Relaxed surfaces of NiSnIn5Cu2 (P3m1)

Miller indices refer to the conventional cell with roughly a = 4.4 Å, c = 10.8 Å. A slab's termination, or an adsorbate's site, needn't be the most stable one. Unless it was free, the lattice is the bulk crystal's, which may come from another functional.

A (0001) slab (2 Cu, 5 In, 1 Ni and 1 Sn atoms), relaxed in r2SCAN with the first 5 atoms held:
9
Lattice="4.4321 0 0 -2.2161 3.8383 0 0 0 23.3337" pbc="T T F"
In 0 2.559 5.837
Cu 2.216 1.279 6.784
In 0 0 7.744
In 2.216 1.279 9.535
Ni 0 0 10.42
In 0 2.559 11.205
Sn 0 0 13.057
Cu 0 2.559 13.941
In 2.216 1.279 15.019

A (0001) slab with CO2H added as an adsorbate (1 C, 6 Cu, 1 H, 15 In, 3 Ni, 2 O and 3 Sn atoms), relaxed in r2SCAN with the first 15 atoms held:
31
Lattice="0 7.6766 0 -6.6482 3.8383 0 0 0 23.3337" pbc="T T F"
In -2.216 1.279 5.829
In -4.432 5.118 5.829
In 0 5.118 5.829
Cu -4.432 2.559 6.92
Cu 0 2.559 6.92
Cu -2.216 6.397 6.92
Sn 0 0 7.788
Sn -2.216 3.838 7.788
Sn -4.432 7.677 7.788
In -4.432 2.559 9.671
In 0 2.559 9.671
In -2.216 6.397 9.671
Ni 0 0 10.414
Ni -2.216 3.838 10.414
Ni -4.432 7.677 10.414
In -4.448 5.126 11.312
In -6.647 8.958 11.34
In -2.218 8.953 11.34
In -6.563 3.855 13.072
In -2.329 3.901 13.072
In -4.406 7.59 13.074
Cu -0.009 5.136 14.051
Cu -2.237 8.953 14.051
Cu -4.367 5.072 14.387
In -0.13 2.634 14.82
In -2.061 6.499 15.042
In -4.443 10.044 15.048
C -4.708 5.269 16.319
O -5.729 5.858 16.745
O -3.875 4.8 17.268
H -4.263 5.033 18.132

A (0001) slab with CO2H added as an adsorbate (1 C, 6 Cu, 1 H, 15 In, 3 Ni, 2 O and 3 Sn atoms), relaxed in r2SCAN with the first 15 atoms held:
31
Lattice="0 7.6766 0 -6.6482 3.8383 0 0 0 23.3337" pbc="T T F"
In -4.432 2.559 5.837
In 0 2.559 5.837
In -2.216 6.397 5.837
Cu -2.216 1.279 6.784
Cu -4.432 5.118 6.784
Cu 0 5.118 6.784
In 0 0 7.744
In -2.216 3.838 7.744
In -4.432 7.677 7.744
In -2.216 1.279 9.535
In -4.432 5.118 9.535
In 0 5.118 9.535
Ni 0 0 10.42
Ni -2.216 3.838 10.42
Ni -4.432 7.677 10.42
In -0.019 2.548 11.18
In -4.428 2.558 11.188
In -2.215 6.401 11.187
Sn -2.128 3.829 13.018
Sn -6.613 3.919 13.018
Sn -4.575 7.595 13.037
Cu -2.22 6.368 13.896
Cu -4.461 10.248 13.896
Cu -6.595 6.432 14.292
In -2.359 8.875 14.665
In -4.254 5.008 15.065
In -0.006 5.329 15.069
C -0.342 2.354 16.215
O -1.377 1.76 16.609
O -6.188 6.645 17.194
H -6.598 6.402 18.045

A (0001) slab with CO2H added as an adsorbate (1 C, 6 Cu, 1 H, 15 In, 3 Ni, 2 O and 3 Sn atoms), relaxed in r2SCAN with the first 15 atoms held:
31
Lattice="0 7.6766 0 -6.6482 3.8383 0 0 0 23.3337" pbc="T T F"
In -2.216 1.279 5.829
In -4.432 5.118 5.829
In 0 5.118 5.829
Cu -4.432 2.559 6.92
Cu 0 2.559 6.92
Cu -2.216 6.397 6.92
Sn 0 0 7.788
Sn -2.216 3.838 7.788
Sn -4.432 7.677 7.788
In -4.432 2.559 9.671
In 0 2.559 9.671
In -2.216 6.397 9.671
Ni 0 0 10.414
Ni -2.216 3.838 10.414
Ni -4.432 7.677 10.414
In -2.202 1.288 11.306
In -4.434 5.121 11.321
In -6.646 8.953 11.32
In -2.237 3.787 13.062
In -4.322 7.74 13.124
In -0.056 7.684 13.063
Cu -4.386 5.131 14.031
Cu -6.615 8.993 14.031
Cu -2.201 1.288 14.188
In -6.555 6.453 14.746
In -4.599 2.702 15.102
In -2.178 6.175 15.111
O -2.304 8.891 16.29
O -0.425 2.319 16.866
C -1.488 1.697 17.119
H -1.73 1.565 18.184

A (0001) slab with CO2H added as an adsorbate (1 C, 6 Cu, 1 H, 15 In, 3 Ni, 2 O and 3 Sn atoms), relaxed in r2SCAN with the first 15 atoms held:
31
Lattice="0 7.6766 0 -6.6482 3.8383 0 0 0 23.3337" pbc="T T F"
In -4.432 2.559 5.837
In 0 2.559 5.837
In -2.216 6.397 5.837
Cu -2.216 1.279 6.784
Cu -4.432 5.118 6.784
Cu 0 5.118 6.784
In 0 0 7.744
In -2.216 3.838 7.744
In -4.432 7.677 7.744
In -2.216 1.279 9.535
In -4.432 5.118 9.535
In 0 5.118 9.535
Ni 0 0 10.42
Ni -2.216 3.838 10.42
Ni -4.432 7.677 10.42
In -4.429 2.572 11.161
In -6.628 6.386 11.168
In -2.225 6.388 11.161
Sn -0.034 0.038 13.013
Sn -4.482 7.687 13.013
Sn -2.088 3.764 13.081
Cu -2.171 6.391 13.873
Cu -4.405 10.2 13.873
Cu -6.619 6.38 14.04
In -4.332 5.06 14.615
In -2.401 8.814 15.14
In -6.618 9.187 15.14
O -0.023 2.572 16.183
O -4.781 5.319 16.741
C -5.849 5.936 17.005
H -6.075 6.066 18.074
